Relaxed structures from a DFT study of a vacancy of Hf in HfO2 (P21/c)

They can include metastable forms and reference structures, such as a clean host or a free molecule. Learned potentials proposed many of the starting structures, and made any amorphous part.

A periodic cell (Hf47O96, charge -1, net moment 1 μB), relaxed in HSE06:
143
Lattice="-4.2489 10.3633 -5.2169 4.2489 10.3633 5.2169 11.0918 -5.1816 -5.2374" pbc="T T T"
O 5.975 6.651 -7.786
O 6.52 3.722 -7.672
O 6.705 9.074 -7.725
O 8.506 11.271 -7.066
O 8.474 0.849 -7.037
O 3.322 6.016 -7.022
Hf 5.154 4.989 -6.802
O 8.458 6.07 -6.811
Hf 5.106 10.137 -6.771
Hf 7.289 2.385 -6.348
Hf 7.26 7.537 -6.314
Hf 2.238 7.555 -6.341
O 9.047 3.445 -6.13
O 9.003 -1.698 -6.041
O 3.892 3.496 -5.99
O 3.921 8.634 -6.029
O -1.213 8.69 -5.96
O 9.009 8.674 -6.001
O 10.787 -3.806 -5.477
O 10.841 1.249 -5.364
O 5.726 11.631 -5.354
O 5.737 1.263 -5.344
O 0.621 6.442 -5.338
O 5.715 6.425 -5.257
O 10.851 6.441 -5.307
O 0.62 11.626 -5.321
O 10.88 11.573 -5.333
O 6.235 3.926 -5.088
O 1.137 9.104 -5.145
O 6.192 9.126 -5.108
O 8.052 1.738 -4.422
O 2.917 6.895 -4.414
O 2.91 12.084 -4.41
O 8.055 12.077 -4.445
O 7.986 6.972 -4.327
O -2.023 11.876 -4.345
Hf 4.669 2.807 -4.156
Hf 9.758 2.815 -4.174
Hf -0.37 7.847 -4.243
Hf 4.647 13.165 -4.152
Hf 9.826 -2.47 -4.123
Hf 4.656 7.977 -4.13
Hf 9.729 7.999 -4.126
Hf -0.346 13.246 -4.086
Hf 9.798 13.231 -4.138
O -2.011 10.632 -3.965
Hf 6.912 0.204 -3.717
Hf 11.977 0.205 -3.712
Hf 1.796 5.367 -3.677
Hf 6.855 5.406 -3.689
Hf 11.992 5.391 -3.683
Hf 1.731 10.577 -3.702
Hf 6.876 10.6 -3.72
Hf 11.978 10.578 -3.709
Hf 6.873 15.76 -3.706
O 8.599 4.337 -3.457
O 8.616 -0.885 -3.43
O 3.461 4.265 -3.351
O 3.419 9.468 -3.412
O 8.58 9.51 -3.409
O 3.469 14.689 -3.428
O 8.549 14.676 -3.421
O 10.421 1.345 -2.76
O 10.417 11.64 -2.754
O 5.322 1.323 -2.731
O 0.233 6.491 -2.733
O 5.271 6.507 -2.685
O 10.404 6.514 -2.726
O 5.287 11.685 -2.749
O 0.184 11.75 -2.684
O 5.283 16.882 -2.732
O 0.347 9.065 -2.648
O 5.799 -1.34 -2.523
O 0.666 3.814 -2.495
O 5.772 3.839 -2.48
O 10.885 3.851 -2.529
O 5.761 9.022 -2.511
O 10.899 9.022 -2.519
O 0.702 14.25 -2.478
O 5.766 14.194 -2.516
O 2.512 0.886 -1.814
O 7.621 0.854 -1.814
O 2.493 6.041 -1.784
O 7.59 6.025 -1.776
O 12.721 6.065 -1.833
O 2.458 11.202 -1.807
O 7.61 11.247 -1.823
O 2.507 16.432 -1.771
Hf 4.213 15.322 -1.557
Hf 4.229 -0.204 -1.544
Hf -0.919 4.942 -1.512
Hf 4.2 4.945 -1.488
Hf 9.33 4.973 -1.541
Hf 4.208 10.152 -1.543
Hf 9.339 10.162 -1.543
Hf -0.983 10.291 -1.459
Hf -0.907 15.329 -1.492
Hf 1.26 2.341 -1.12
Hf 6.453 2.359 -1.108
Hf 11.559 2.389 -1.097
Hf 1.282 7.563 -1.088
Hf 6.429 7.557 -1.093
Hf 11.564 7.558 -1.096
Hf 1.331 12.749 -1.058
Hf 6.466 12.755 -1.094
Hf 1.271 17.997 -1.056
O 8.155 3.441 -0.832
O 13.164 3.548 -0.793
O 2.994 8.655 -0.827
O 8.144 8.651 -0.816
O 3.059 13.803 -0.83
O 3.014 3.43 -0.698
O 4.862 6.439 -0.095
O 9.971 6.447 -0.127
O 4.879 11.627 -0.143
O 0.136 19.359 -0.029
O 0.278 3.911 0.123
O 5.382 3.949 0.128
O 10.434 3.935 0.095
O 0.243 9.118 0.089
O 5.323 9.111 0.081
O 10.463 9.118 0.091
O 0.253 14.263 0.124
O 5.351 14.305 0.107
O 2.054 6.897 0.764
O 7.172 6.937 0.808
O 12.282 6.906 0.788
O 2.082 12.079 0.8
O 7.194 12.075 0.787
O 2.047 17.386 0.896
Hf 3.768 7.997 1.076
Hf 8.914 7.994 1.065
Hf 3.798 13.165 1.069
Hf 6.011 10.573 1.5
Hf 6.019 5.455 1.554
O 2.609 4.265 1.832
O 2.603 9.477 1.824
O 7.728 9.486 1.813
O 2.64 14.701 1.773
O 4.463 11.686 2.444
O 4.426 6.547 2.507
O 4.947 9.049 2.674
Hf 3.377 10.15 3.743

A periodic cell (Hf47O96, charge -2), relaxed in HSE06:
143
Lattice="-4.2489 10.3633 -5.2169 4.2489 10.3633 5.2169 11.0918 -5.1816 -5.2374" pbc="T T T"
O 5.954 6.663 -7.789
O 6.509 3.729 -7.675
O 6.691 9.079 -7.731
O 8.499 11.263 -7.068
O 8.463 0.846 -7.043
O 3.307 6.027 -7.021
Hf 5.147 5.001 -6.808
O 8.424 6.068 -6.785
Hf 5.094 10.141 -6.776
Hf 7.289 2.392 -6.357
Hf 7.252 7.544 -6.318
Hf 2.206 7.567 -6.329
O 9.064 3.431 -6.16
O 9.005 -1.698 -6.053
O -1.184 8.633 -6.069
O 3.891 3.506 -5.998
O 3.908 8.642 -6.029
O 9.003 8.673 -6.004
O 10.804 -3.809 -5.469
O 10.84 1.244 -5.366
O 5.734 1.269 -5.354
O 5.731 11.635 -5.361
O 5.709 6.43 -5.259
O 10.85 6.446 -5.333
O 0.583 6.497 -5.322
O 0.681 11.623 -5.344
O 10.867 11.577 -5.345
O 6.233 3.932 -5.091
O 1.138 9.12 -5.145
O 6.187 9.134 -5.113
O 8.051 1.744 -4.437
O 2.917 6.901 -4.413
O 2.939 12.082 -4.412
O 8.056 12.088 -4.447
O 7.971 6.99 -4.313
Hf 4.658 2.823 -4.157
Hf 9.764 2.823 -4.187
Hf -0.438 8.008 -4.214
O -1.763 11.513 -4.232
Hf 9.823 -2.461 -4.128
Hf 4.656 7.981 -4.132
Hf 9.734 7.991 -4.141
Hf -0.418 13.144 -4.088
Hf 4.648 13.174 -4.146
Hf 9.805 13.239 -4.148
Hf 6.902 0.216 -3.724
Hf 11.98 0.205 -3.72
Hf 1.759 5.411 -3.685
Hf 6.852 5.412 -3.69
Hf 11.981 5.391 -3.708
O -1.331 10.227 -3.716
Hf 1.739 10.578 -3.688
Hf 6.883 10.603 -3.726
Hf 11.98 10.593 -3.726
Hf 6.867 15.77 -3.704
O 8.594 4.337 -3.461
O 8.607 -0.879 -3.439
O 3.436 4.272 -3.352
O 3.449 9.482 -3.418
O 8.591 9.521 -3.421
O 3.467 14.696 -3.429
O 8.547 14.687 -3.431
O 10.419 1.351 -2.767
O 10.417 11.647 -2.762
O 5.309 11.695 -2.751
O 5.318 1.336 -2.743
O 0.193 6.518 -2.746
O 5.26 6.503 -2.682
O 10.402 6.512 -2.736
O 5.272 16.894 -2.732
O 0.543 9.02 -2.561
O 0.299 11.786 -2.645
O 5.79 -1.328 -2.523
O 0.654 3.808 -2.499
O 5.758 3.849 -2.481
O 10.882 3.855 -2.527
O 5.781 9.017 -2.518
O 10.9 9.021 -2.527
O 5.762 14.211 -2.513
O 0.679 14.253 -2.483
O 2.503 0.885 -1.846
O 7.624 0.869 -1.83
O 2.466 6.026 -1.779
O 7.588 6.021 -1.777
O 12.717 6.063 -1.837
O 2.518 11.22 -1.793
O 7.615 11.251 -1.823
O 2.473 16.4 -1.772
Hf 9.341 10.161 -1.55
Hf -1.013 10.293 -1.564
Hf 4.22 -0.188 -1.539
Hf 4.174 4.926 -1.485
Hf -0.919 4.957 -1.522
Hf 9.333 4.974 -1.543
Hf 4.222 10.149 -1.547
Hf -0.906 15.319 -1.505
Hf 4.205 15.357 -1.543
Hf 1.246 2.329 -1.145
Hf 6.453 2.368 -1.102
Hf 11.558 2.387 -1.105
Hf 6.424 7.547 -1.094
Hf 1.275 7.581 -1.102
Hf 11.565 7.56 -1.105
Hf 1.341 12.755 -1.06
Hf 6.464 12.766 -1.102
Hf 1.274 17.991 -1.078
O 8.157 3.456 -0.826
O 13.171 3.544 -0.805
O 3.021 8.638 -0.832
O 8.147 8.64 -0.831
O 3.071 13.814 -0.829
O 2.977 3.379 -0.696
O 4.856 6.422 -0.102
O 9.969 6.45 -0.131
O 4.888 11.634 -0.145
O 0.145 19.369 -0.039
O 0.277 3.905 0.116
O 5.342 3.917 0.126
O 10.44 3.94 0.095
O 0.249 9.106 0.106
O 5.336 9.108 0.075
O 10.46 9.121 0.086
O 0.253 14.273 0.118
O 5.349 14.333 0.106
O 2.061 6.893 0.779
O 7.157 6.934 0.815
O 12.28 6.911 0.781
O 2.082 12.085 0.808
O 7.188 12.093 0.778
O 2.031 17.41 0.882
Hf 3.763 7.995 1.069
Hf 8.899 8.001 1.062
Hf 3.795 13.175 1.06
Hf 5.992 5.419 1.543
Hf 6.013 10.576 1.483
O 2.579 4.224 1.831
O 2.602 9.483 1.812
O 7.743 9.519 1.775
O 2.637 14.712 1.761
O 4.453 11.686 2.435
O 4.416 6.545 2.496
O 4.944 9.051 2.661
Hf 3.375 10.15 3.731

A periodic cell (Hf47O96, charge -1, net moment 1 μB), relaxed in HSE06:
143
Lattice="-4.2489 10.3633 -5.2169 4.2489 10.3633 5.2169 11.0918 -5.1816 -5.2374" pbc="T T T"
O 6.03 6.648 -7.754
O 6.678 9.105 -7.734
O 6.502 3.739 -7.646
O 8.721 6.451 -7.467
O 8.494 0.921 -7.068
O 8.494 11.266 -7.053
O 3.325 6.049 -7.026
Hf 5.112 4.986 -6.787
Hf 5.069 10.157 -6.775
Hf 7.276 2.394 -6.335
Hf 2.19 7.559 -6.315
Hf 7.169 7.629 -6.302
O 9.009 -1.674 -6.014
O 3.877 3.501 -5.978
O 8.959 3.587 -5.999
O -1.189 8.625 -6.042
O 3.909 8.65 -6.004
O 8.978 8.665 -6.038
O 10.858 -3.795 -5.457
O 5.735 1.262 -5.35
O 0.659 6.418 -5.351
O 10.861 6.411 -5.384
O 10.847 1.261 -5.347
O 0.599 11.64 -5.316
O 5.734 11.616 -5.344
O 10.844 11.567 -5.338
O 5.711 6.443 -5.247
O 6.207 3.93 -5.071
O 1.112 9.12 -5.11
O 6.22 9.095 -5.124
O 8.118 6.733 -4.632
O 8.063 1.707 -4.442
O 2.929 6.902 -4.388
O 2.934 12.079 -4.435
O 8.07 12.067 -4.442
Hf 9.758 7.947 -4.188
Hf 9.843 -2.457 -4.124
Hf 4.646 2.808 -4.138
Hf 9.75 2.826 -4.147
Hf -0.492 8.002 -4.139
Hf 4.639 7.97 -4.114
Hf -0.343 13.213 -4.062
Hf 4.653 13.175 -4.139
Hf 9.81 13.238 -4.133
Hf 6.894 0.208 -3.718
Hf 11.983 0.228 -3.714
Hf 1.749 5.402 -3.705
Hf 6.857 5.388 -3.694
Hf 11.996 5.382 -3.704
Hf 1.787 10.563 -3.706
Hf 6.897 10.598 -3.711
Hf 11.968 10.573 -3.729
Hf 6.873 15.775 -3.704
O 8.597 -0.895 -3.417
O 8.548 4.268 -3.372
O 8.552 9.406 -3.415
O 3.502 9.506 -3.42
O -2.34 12.168 -3.412
O 3.467 14.668 -3.418
O 8.543 14.676 -3.407
O 3.427 4.25 -3.334
O -1.492 9.451 -3.347
O 10.414 6.498 -2.762
O 10.415 11.637 -2.758
O 5.313 1.331 -2.726
O 10.418 1.357 -2.742
O 0.208 6.521 -2.723
O 5.274 6.485 -2.679
O 0.261 11.705 -2.725
O 5.323 11.692 -2.742
O 5.286 16.889 -2.745
O 5.79 -1.33 -2.503
O 5.76 3.849 -2.467
O 0.639 3.853 -2.519
O 10.885 3.862 -2.515
O 5.794 9.008 -2.512
O 10.898 9.007 -2.522
O 0.69 14.22 -2.486
O 5.772 14.207 -2.504
O 0.805 9.032 -2.449
O 7.651 6.121 -1.87
O 2.471 0.885 -1.751
O 7.621 0.886 -1.828
O 2.486 5.998 -1.774
O 12.744 6.081 -1.848
O 2.542 11.241 -1.814
O 7.636 11.247 -1.839
O 2.509 16.417 -1.817
Hf -0.809 10.057 -1.602
Hf 9.348 10.137 -1.553
Hf 4.2 -0.21 -1.515
Hf 4.184 4.925 -1.482
Hf -0.932 4.987 -1.514
Hf 9.336 4.973 -1.536
Hf 4.243 10.15 -1.533
Hf -0.912 15.335 -1.504
Hf 4.221 15.342 -1.534
Hf 1.214 2.41 -1.197
Hf 6.443 2.368 -1.099
Hf 11.561 2.389 -1.085
Hf 1.355 7.538 -1.068
Hf 6.434 7.558 -1.087
Hf 11.585 7.558 -1.104
Hf 1.339 12.715 -1.08
Hf 6.459 12.75 -1.094
Hf 1.291 17.964 -1.058
O 8.128 3.49 -0.798
O 13.166 3.561 -0.78
O 3.078 8.628 -0.805
O 8.141 8.67 -0.791
O 3.037 13.835 -0.808
O 2.98 3.349 -0.651
O 4.878 6.425 -0.097
O 9.997 6.457 -0.136
O 4.889 11.621 -0.139
O 0.153 19.352 -0.021
O 0.282 3.929 0.112
O 5.352 3.929 0.136
O 10.435 3.933 0.104
O 0.253 9.071 0.111
O 5.371 9.111 0.101
O 10.469 9.116 0.095
O 0.225 14.243 0.111
O 5.349 14.283 0.114
O 2.088 6.899 0.807
O 7.199 6.904 0.784
O 12.325 6.888 0.778
O 2.079 12.058 0.78
O 7.192 12.069 0.794
O 2.073 17.238 0.781
Hf 3.798 8.001 1.096
Hf 8.911 8.009 1.074
Hf 3.77 13.177 1.053
Hf 6.03 5.439 1.549
Hf 6.01 10.573 1.512
O 2.64 4.319 1.808
O 2.611 9.473 1.834
O 7.731 9.508 1.815
O 2.595 14.659 1.813
O 4.449 11.707 2.431
O 4.44 6.537 2.513
O 4.945 9.056 2.68
Hf 3.392 10.147 3.75

A periodic cell (Hf47O96, charge -3, net moment 1 μB), relaxed in HSE06:
143
Lattice="-4.2489 10.3633 -5.2169 4.2489 10.3633 5.2169 11.0918 -5.1816 -5.2374" pbc="T T T"
O 5.961 6.648 -7.788
O 6.508 3.708 -7.66
O 6.708 9.071 -7.736
O 8.47 0.852 -7.043
O 3.315 6.014 -7.008
O 8.497 11.255 -7.044
Hf 5.155 4.992 -6.799
Hf 5.103 10.124 -6.766
O 8.429 6.029 -6.744
Hf 7.282 2.37 -6.335
Hf 2.199 7.542 -6.306
Hf 7.276 7.523 -6.332
O 9.04 3.386 -6.065
O -1.166 8.595 -6.069
O 8.994 -1.684 -6.027
O 3.905 3.48 -6
O 3.916 8.629 -6.024
O 9.025 8.654 -6.032
O 10.748 -3.801 -5.499
O 10.851 1.249 -5.339
O 5.731 1.256 -5.34
O 0.653 6.414 -5.339
O 5.724 6.424 -5.262
O 10.872 6.445 -5.33
O 0.604 11.63 -5.318
O 5.733 11.625 -5.346
O 10.845 11.572 -5.339
O 6.238 3.927 -5.083
O 1.123 9.119 -5.127
O 6.207 9.128 -5.116
O 8.042 1.72 -4.401
O 2.931 6.92 -4.393
O 2.916 12.091 -4.415
O 8.055 12.094 -4.427
O 7.979 6.997 -4.308
Hf 9.764 2.811 -4.158
Hf 9.753 7.97 -4.152
O -2.289 12.333 -4.238
Hf 9.838 -2.47 -4.127
Hf 4.664 2.825 -4.142
Hf -0.478 8.033 -4.119
Hf 4.669 7.986 -4.136
Hf -0.373 13.206 -4.113
Hf 4.645 13.161 -4.142
Hf 9.815 13.233 -4.142
Hf 6.903 0.199 -3.7
Hf 11.982 0.221 -3.714
Hf 1.752 5.413 -3.688
Hf 6.869 5.412 -3.693
Hf 11.977 5.386 -3.717
Hf 1.744 10.549 -3.673
Hf 6.893 10.595 -3.717
Hf 11.985 10.574 -3.724
Hf 6.874 15.765 -3.693
O -1.452 9.564 -3.461
O 8.612 -0.891 -3.419
O 3.472 4.318 -3.398
O 8.597 4.335 -3.442
O 3.505 9.519 -3.43
O 8.606 9.519 -3.431
O 3.483 14.688 -3.435
O 8.557 14.684 -3.425
O 10.421 11.63 -2.756
O 5.32 1.331 -2.72
O 10.421 1.341 -2.74
O 0.184 6.517 -2.713
O 5.293 6.522 -2.691
O 10.398 6.497 -2.736
O 0.21 11.731 -2.707
O 5.319 11.699 -2.74
O 5.282 16.885 -2.736
O 5.797 -1.344 -2.507
O 0.67 3.837 -2.487
O 5.777 3.846 -2.487
O 10.886 3.846 -2.509
O 0.802 9.012 -2.495
O 5.801 9.026 -2.506
O 10.899 8.997 -2.521
O 0.689 14.227 -2.493
O 5.77 14.202 -2.497
O 7.618 0.847 -1.799
O 2.494 0.861 -1.75
O 7.593 6.016 -1.766
O 2.494 6.052 -1.793
O 12.714 6.06 -1.842
O 2.524 11.24 -1.808
O 7.618 11.232 -1.805
O 2.494 16.389 -1.794
Hf -1.051 10.169 -1.617
Hf 4.219 -0.223 -1.516
Hf -0.909 4.961 -1.509
Hf 4.205 4.964 -1.513
Hf 9.337 4.969 -1.533
Hf 4.237 10.154 -1.539
Hf 9.35 10.15 -1.55
Hf -0.896 15.325 -1.503
Hf 4.216 15.334 -1.523
Hf 1.277 2.363 -1.087
Hf 6.446 2.361 -1.096
Hf 11.561 2.385 -1.087
Hf 1.314 7.583 -1.082
Hf 6.44 7.558 -1.089
Hf 11.577 7.552 -1.097
Hf 1.32 12.719 -1.067
Hf 6.469 12.758 -1.085
Hf 1.296 17.968 -1.06
O 3.057 3.449 -0.782
O 8.163 3.434 -0.835
O 13.171 3.546 -0.793
O 3.07 8.644 -0.807
O 8.166 8.633 -0.825
O 3.054 13.814 -0.809
O 4.876 6.441 -0.098
O 9.978 6.446 -0.125
O 4.896 11.621 -0.134
O 0.154 19.355 -0.036
O 0.265 3.938 0.113
O 5.385 3.943 0.116
O 10.436 3.934 0.109
O 0.24 9.09 0.126
O 5.374 9.117 0.093
O 10.467 9.117 0.099
O 0.261 14.271 0.111
O 5.358 14.283 0.124
O 2.081 6.91 0.811
O 7.177 6.938 0.819
O 12.284 6.906 0.794
O 2.097 12.059 0.796
O 7.19 12.098 0.817
O 2.059 17.277 0.815
Hf 3.79 8.004 1.087
Hf 8.915 7.999 1.076
Hf 3.796 13.166 1.078
Hf 6.021 5.429 1.545
Hf 6.016 10.578 1.514
O 2.635 4.315 1.788
O 2.613 9.486 1.818
O 7.753 9.524 1.792
O 2.623 14.665 1.802
O 4.473 11.693 2.448
O 4.439 6.54 2.509
O 4.955 9.049 2.67
Hf 3.382 10.153 3.735

A periodic cell (Hf47O96, charge -2), relaxed in HSE06:
143
Lattice="-4.2489 10.3633 -5.2169 4.2489 10.3633 5.2169 11.0918 -5.1816 -5.2374" pbc="T T T"
O 5.954 6.66 -7.786
O 6.532 3.712 -7.68
O 6.7 9.078 -7.73
O 8.489 0.882 -7.07
O 3.327 6.002 -7.022
O 8.48 11.259 -7.044
O 8.411 6.044 -6.854
Hf 5.163 4.985 -6.812
Hf 5.096 10.146 -6.777
Hf 7.288 2.374 -6.342
Hf 2.252 7.549 -6.346
Hf 7.243 7.544 -6.336
O 8.971 -1.669 -6.039
O 3.907 3.475 -6.021
O 9.004 3.462 -6.042
O -1.244 8.643 -6.049
O 3.926 8.629 -6.041
O 9.011 8.645 -6.031
O 10.699 -3.802 -5.487
O 5.734 1.26 -5.351
O 10.838 1.254 -5.357
O 0.674 6.353 -5.392
O 5.729 11.631 -5.353
O 10.83 11.571 -5.352
O 5.715 6.429 -5.266
O 10.859 6.48 -5.281
O 0.635 11.608 -5.345
O 6.234 3.931 -5.101
O 1.11 9.064 -5.141
O 6.196 9.127 -5.117
O 8.04 1.723 -4.414
O 2.912 6.909 -4.412
O 7.999 6.959 -4.357
Hf -0.444 7.707 -4.413
O -2.151 12.143 -4.433
O 2.939 12.1 -4.445
O 8.043 12.099 -4.425
Hf 4.669 2.812 -4.166
Hf 4.666 13.166 -4.168
Hf 9.827 -2.469 -4.134
Hf 9.748 2.813 -4.143
Hf 4.647 7.985 -4.135
Hf 9.727 8 -4.129
Hf -0.538 13.149 -4.148
Hf 9.808 13.233 -4.149
Hf 6.901 0.197 -3.71
Hf 11.967 0.203 -3.707
Hf 1.797 5.347 -3.671
Hf 6.854 5.412 -3.702
Hf 11.993 5.398 -3.679
Hf 1.753 10.635 -3.746
Hf 6.874 10.6 -3.723
Hf 11.947 10.55 -3.712
Hf 6.878 15.766 -3.708
O 8.598 4.35 -3.452
O 3.463 14.669 -3.451
O 8.607 -0.882 -3.425
O 3.503 4.316 -3.41
O 3.45 9.507 -3.442
O 8.579 9.515 -3.424
O 8.566 14.69 -3.438
O -0.537 9.226 -3.04
O 0.237 6.556 -2.752
O 10.405 11.63 -2.759
O 5.301 11.697 -2.752
O 5.314 1.329 -2.737
O 10.409 1.344 -2.745
O 5.286 6.529 -2.699
O 10.392 6.521 -2.725
O 0.179 11.72 -2.679
O 5.289 16.879 -2.747
O 5.796 -1.346 -2.522
O 0.665 3.844 -2.495
O 5.793 3.847 -2.509
O 10.877 3.852 -2.504
O 5.765 9.032 -2.516
O 10.887 9.021 -2.515
O 0.682 14.243 -2.47
O 5.771 14.193 -2.526
O 0.78 9.156 -2.44
O 2.518 11.279 -1.86
O 2.522 0.856 -1.837
O 7.608 0.852 -1.808
O 2.505 6.04 -1.786
O 7.584 6.03 -1.787
O 12.701 6.062 -1.826
O 7.6 11.226 -1.813
O 2.503 16.411 -1.8
Hf 4.21 10.167 -1.558
Hf 4.2 15.285 -1.587
Hf 4.227 -0.218 -1.55
Hf -0.909 4.933 -1.52
Hf 4.241 4.956 -1.503
Hf 9.328 4.981 -1.54
Hf 9.328 10.16 -1.54
Hf -0.917 15.314 -1.514
Hf -1.059 10.316 -1.349
Hf 6.437 2.385 -1.113
Hf 11.564 2.393 -1.092
Hf 6.427 7.561 -1.092
Hf 11.556 7.564 -1.09
Hf 1.326 12.753 -1.086
Hf 6.464 12.755 -1.095
Hf 1.218 17.96 -1.119
Hf 1.335 2.301 -0.981
Hf 1.32 7.507 -1.041
O 8.167 3.442 -0.85
O 3.061 3.48 -0.832
O 13.178 3.542 -0.799
O 8.147 8.633 -0.831
O 2.992 8.678 -0.822
O 3.053 13.812 -0.815
O 4.853 6.447 -0.102
O 9.967 6.446 -0.131
O 4.884 11.622 -0.145
O 0.161 19.359 -0.04
O 0.24 3.945 0.117
O 5.378 3.934 0.098
O 10.44 3.943 0.098
O 0.21 9.116 0.146
O 5.332 9.113 0.073
O 10.447 9.117 0.092
O 0.238 14.265 0.127
O 5.362 14.267 0.11
O 2.062 6.907 0.794
O 7.16 6.913 0.802
O 12.262 6.927 0.796
O 2.092 12.062 0.787
O 7.196 12.087 0.785
O 2.005 17.293 0.795
Hf 3.779 8.016 1.073
Hf 8.897 7.979 1.064
Hf 3.808 13.156 1.094
Hf 5.981 5.398 1.53
Hf 6.011 10.587 1.5
O 2.627 4.36 1.798
O 2.594 9.478 1.824
O 7.737 9.491 1.783
O 2.618 14.682 1.781
O 4.46 11.67 2.448
O 4.418 6.546 2.492
O 4.935 9.043 2.65
Hf 3.378 10.171 3.738

A periodic cell (Hf47O96, charge -4), relaxed in HSE06:
143
Lattice="-4.2489 10.3633 -5.2169 4.2489 10.3633 5.2169 11.0918 -5.1816 -5.2374" pbc="T T T"
O 5.958 6.651 -7.791
O 6.507 3.703 -7.668
O 6.708 9.074 -7.738
O 8.482 0.861 -7.056
O 3.315 6.01 -7.011
O 8.487 11.262 -7.037
Hf 5.157 4.99 -6.808
O 8.436 6.043 -6.766
Hf 5.098 10.129 -6.773
Hf 7.289 2.365 -6.343
Hf 2.196 7.536 -6.307
Hf 7.275 7.525 -6.342
O -1.167 8.595 -6.072
O 8.975 -1.674 -6.025
O 9.022 3.402 -6.043
O 3.909 3.475 -6.019
O 3.914 8.626 -6.031
O 9.024 8.657 -6.041
O 10.697 -3.802 -5.495
O 5.734 1.256 -5.352
O 10.851 1.262 -5.35
O 0.659 6.394 -5.345
O 5.723 6.424 -5.269
O 10.87 6.454 -5.333
O 0.627 11.61 -5.338
O 5.734 11.626 -5.349
O 10.845 11.577 -5.344
O 6.238 3.929 -5.095
O 1.12 9.106 -5.128
O 6.203 9.129 -5.121
O 8.042 1.714 -4.407
O 2.926 6.921 -4.396
O 2.929 12.085 -4.423
O 8.052 12.099 -4.426
O -2.189 12.232 -4.405
O 7.981 6.995 -4.32
Hf 4.665 2.827 -4.154
Hf 9.765 2.811 -4.164
Hf 9.755 7.97 -4.161
Hf -0.523 13.15 -4.152
Hf 9.819 13.233 -4.153
Hf 9.834 -2.467 -4.133
Hf -0.468 8.01 -4.125
Hf 4.662 7.988 -4.142
Hf 4.644 13.161 -4.149
Hf 6.899 0.2 -3.701
Hf 11.987 0.226 -3.718
Hf 1.752 5.391 -3.683
Hf 6.87 5.412 -3.703
Hf 11.976 5.393 -3.728
Hf 1.738 10.56 -3.684
Hf 6.892 10.594 -3.723
Hf 11.991 10.571 -3.728
Hf 6.872 15.765 -3.696
O 8.605 -0.89 -3.418
O 3.493 4.337 -3.428
O 8.595 4.334 -3.444
O -1.499 9.455 -3.411
O 3.507 9.522 -3.437
O 8.604 9.518 -3.439
O 3.476 14.676 -3.438
O 8.56 14.69 -3.436
O 10.422 11.625 -2.764
O 5.32 1.335 -2.734
O 10.414 1.341 -2.743
O 0.187 6.511 -2.717
O 5.302 6.531 -2.7
O 10.391 6.497 -2.743
O 0.207 11.707 -2.714
O 5.323 11.701 -2.746
O 5.281 16.882 -2.74
O 5.795 -1.348 -2.51
O 0.672 3.837 -2.488
O 5.788 3.849 -2.505
O 10.884 3.846 -2.515
O 0.812 9.012 -2.506
O 5.802 9.029 -2.511
O 10.893 8.994 -2.52
O 0.681 14.224 -2.477
O 5.769 14.203 -2.503
O 2.513 0.849 -1.815
O 7.614 0.85 -1.803
O 7.592 6.016 -1.776
O 2.502 6.059 -1.799
O 12.7 6.058 -1.846
O 7.617 11.226 -1.811
O 2.531 11.251 -1.82
O 2.494 16.385 -1.81
Hf 9.349 10.148 -1.555
Hf -1.053 10.162 -1.632
Hf 4.219 -0.229 -1.527
Hf -0.891 4.944 -1.511
Hf 4.225 4.97 -1.521
Hf 9.333 4.967 -1.539
Hf 4.235 10.156 -1.547
Hf -0.894 15.327 -1.516
Hf 4.204 15.325 -1.527
Hf 6.429 2.37 -1.09
Hf 11.559 2.388 -1.091
Hf 1.317 7.584 -1.092
Hf 6.438 7.556 -1.09
Hf 11.573 7.553 -1.098
Hf 1.314 12.724 -1.083
Hf 6.467 12.757 -1.092
Hf 1.299 17.961 -1.073
Hf 1.334 2.312 -0.981
O 3.077 3.471 -0.853
O 8.163 3.436 -0.838
O 13.169 3.547 -0.798
O 8.165 8.625 -0.836
O 3.07 8.651 -0.812
O 3.053 13.814 -0.802
O 4.868 6.444 -0.103
O 9.973 6.442 -0.133
O 4.898 11.618 -0.141
O 0.156 19.353 -0.049
O 5.382 3.936 0.096
O 10.436 3.936 0.105
O 0.24 3.957 0.115
O 0.235 9.099 0.114
O 5.374 9.113 0.083
O 10.457 9.116 0.097
O 0.258 14.271 0.117
O 5.363 14.268 0.121
O 2.069 6.934 0.807
O 7.172 6.915 0.807
O 12.268 6.916 0.798
O 2.097 12.056 0.791
O 7.197 12.096 0.797
O 2.075 17.241 0.785
Hf 3.79 8.007 1.084
Hf 8.905 7.986 1.07
Hf 3.806 13.156 1.097
Hf 5.992 5.392 1.534
Hf 6.015 10.583 1.508
O 2.655 4.394 1.783
O 2.606 9.486 1.812
O 7.753 9.508 1.774
O 2.614 14.645 1.81
O 4.46 11.667 2.446
O 4.441 6.545 2.504
O 4.956 9.044 2.659
Hf 3.381 10.161 3.726
